Relaxed surfaces of CsTaSc2O6 (R-3)

Miller indices refer to the conventional cell with roughly a = 5.4 Å, c = 21.2 Å. A slab's termination, or an adsorbate's site, needn't be the most stable one. Unless it was free, the lattice is the bulk crystal's, which may come from another functional.

A (0001) slab (4 Cs, 24 O, 8 Sc and 4 Ta atoms), relaxed in r2SCAN:
40
Lattice="5.4309 0 0 0 9.4065 0 0 0 30.7014" pbc="T T F"
Cs 0.064 9.369 8.56
O 1.879 3.012 10.722
O 4.581 4.808 10.71
O 1.715 6.314 10.729
O 1.806 0.087 10.818
O 4.454 1.473 10.802
O 4.612 7.843 10.812
Sc 0.008 3.137 11.598
Sc 2.723 4.714 11.68
Sc 2.718 7.842 11.697
Ta 2.718 1.583 11.823
Ta 0.009 6.262 11.764
Sc 0.001 9.404 12.067
O 3.615 3.087 12.727
O 0.871 4.754 12.711
O 3.702 6.268 12.74
O 1.001 1.639 12.835
O 0.894 7.717 12.849
O 3.529 0.068 12.867
Cs 5.393 3.303 15.306
Cs 2.753 7.672 15.395
O 4.618 1.5 17.835
O 1.822 3.257 17.853
O 1.714 9.335 17.867
O 4.444 4.707 17.962
O 1.844 6.22 17.99
O 4.531 7.887 17.974
Sc 2.715 1.571 18.634
Ta 2.707 4.712 18.938
Ta 5.428 9.391 18.879
Sc 5.428 3.132 19.004
Sc 5.423 6.26 19.021
Sc 2.707 7.837 19.104
O 3.693 0.095 19.9
O 0.909 1.481 19.883
O 3.534 3.131 19.89
O 1.001 4.66 19.973
O 3.565 6.166 19.991
O 0.836 7.963 19.979
Cs 2.652 1.606 22.141

A (0001) slab (2 Cs, 12 O, 4 Sc and 2 Ta atoms), relaxed in r2SCAN with the first 7 atoms held:
20
Lattice="5.4309 0 0 -2.7154 4.7033 0 0 0 28.1342" pbc="T T F"
Sc 0 3.136 11.636
Ta 2.715 1.568 11.77
Sc 0 0 11.905
O 3.544 0.056 12.784
O 0.992 1.606 12.784
O 3.611 3.041 12.784
Cs 0 3.136 15.351
Cs 0 0 8.398
O 1.818 0.092 10.716
O 4.442 1.528 10.716
O 1.887 3.083 10.716
O -0.841 1.526 17.662
O 1.814 3.212 17.662
O -0.974 4.668 17.662
Ta 0 0 18.68
Sc 2.715 1.568 18.666
Sc 0 3.136 18.905
O 3.724 0.035 19.668
O 0.884 1.461 19.668
O 3.539 3.208 19.668
